Relaxed structures: P21/m HfSe3(001) on F-43m ZnS(110)

1 cell of HfSe3(001) on 1 of ZnS(110), with [010] along [1-10]; the film is strained by +2.0% and −0.1% in the plane and −0.3% along its normal. The learned potential PET-MAD placed the film on the substrate, for up to three pairs of terminations. DFT then relaxed up to 6 Å on each side of the interface, with the rest of the substrate held and the rest of the film rigid, and the same atoms of each slab alone.

The interface (6 Hf, 10 S, 18 Se and 10 Zn atoms), relaxed in r2SCAN+rVV10:
44
Lattice="3.7975 0 0 0 5.3705 0 0 0 60.48" pbc="T T F"
S 3.796 4.121 7.856
Zn 1.896 3.067 8.421
Zn 0.002 5.366 9.796
S 1.9 1.343 9.898
Zn 1.9 2.696 11.804
S 0.001 4.047 11.755
Zn 0 0 13.675
S 1.899 1.343 13.675
Zn 1.899 2.685 15.573
S 0 4.028 15.573
Zn 0 0 17.472
S 1.899 1.343 17.472
Zn 1.899 2.685 19.371
S 0 4.028 19.371
Zn 3.797 0.013 21.249
S 1.898 1.356 21.272
S 3.797 4.029 23.149
Zn 1.898 2.687 23.202
Zn 3.796 0.302 24.723
S 1.898 1.447 25.13
Se 3.797 4.766 27.638
Se 3.796 2.425 27.956
Hf 1.897 3.69 29.392
Se 1.897 0.997 30.384
Se 3.796 3.699 31.347
Hf 3.796 1.003 32.334
Se 1.889 2.175 33.934
Se 1.905 5.209 33.939
Se 3.793 0.715 37.191
Se 0.001 3.749 37.179
Hf 1.898 4.917 38.789
Se 1.897 2.232 39.769
Se 3.796 4.918 40.737
Hf 3.796 2.232 41.717
Se 1.905 1.068 43.323
Se 1.889 3.405 43.318
Se 3.793 1.944 46.575
Se 0.001 4.979 46.563
Hf 1.898 0.775 48.173
Se 1.897 3.462 49.159
Se 3.796 0.781 50.12
Hf 3.794 3.467 51.111
Se 1.904 2.292 52.709
Se 1.887 4.646 52.695

The strained slab of P21/m HfSe3(001) alone (6 Hf and 18 Se atoms), relaxed in r2SCAN+rVV10:
24
Lattice="3.7975 0 0 0 5.3705 0 0 0 38.4" pbc="T T F"
Se 0.001 2.538 6.736
Se 3.792 4.898 6.748
Hf 1.896 3.714 8.344
Se 1.897 1.028 9.335
Se 3.795 3.711 10.295
Hf 3.796 1.026 11.283
Se 1.889 2.198 12.884
Se 1.906 5.232 12.889
Se 3.793 0.738 16.14
Se 0.002 3.772 16.128
Hf 1.898 4.939 17.738
Se 1.897 2.254 18.718
Se 3.796 4.941 19.687
Hf 3.796 2.255 20.667
Se 1.906 1.091 22.273
Se 1.889 3.427 22.268
Se 3.793 1.967 25.524
Se 0.002 5.002 25.512
Hf 1.898 0.798 27.122
Se 1.897 3.485 28.108
Se 3.796 0.804 29.07
Hf 3.794 3.49 30.061
Se 1.887 4.669 31.645
Se 1.904 2.315 31.659
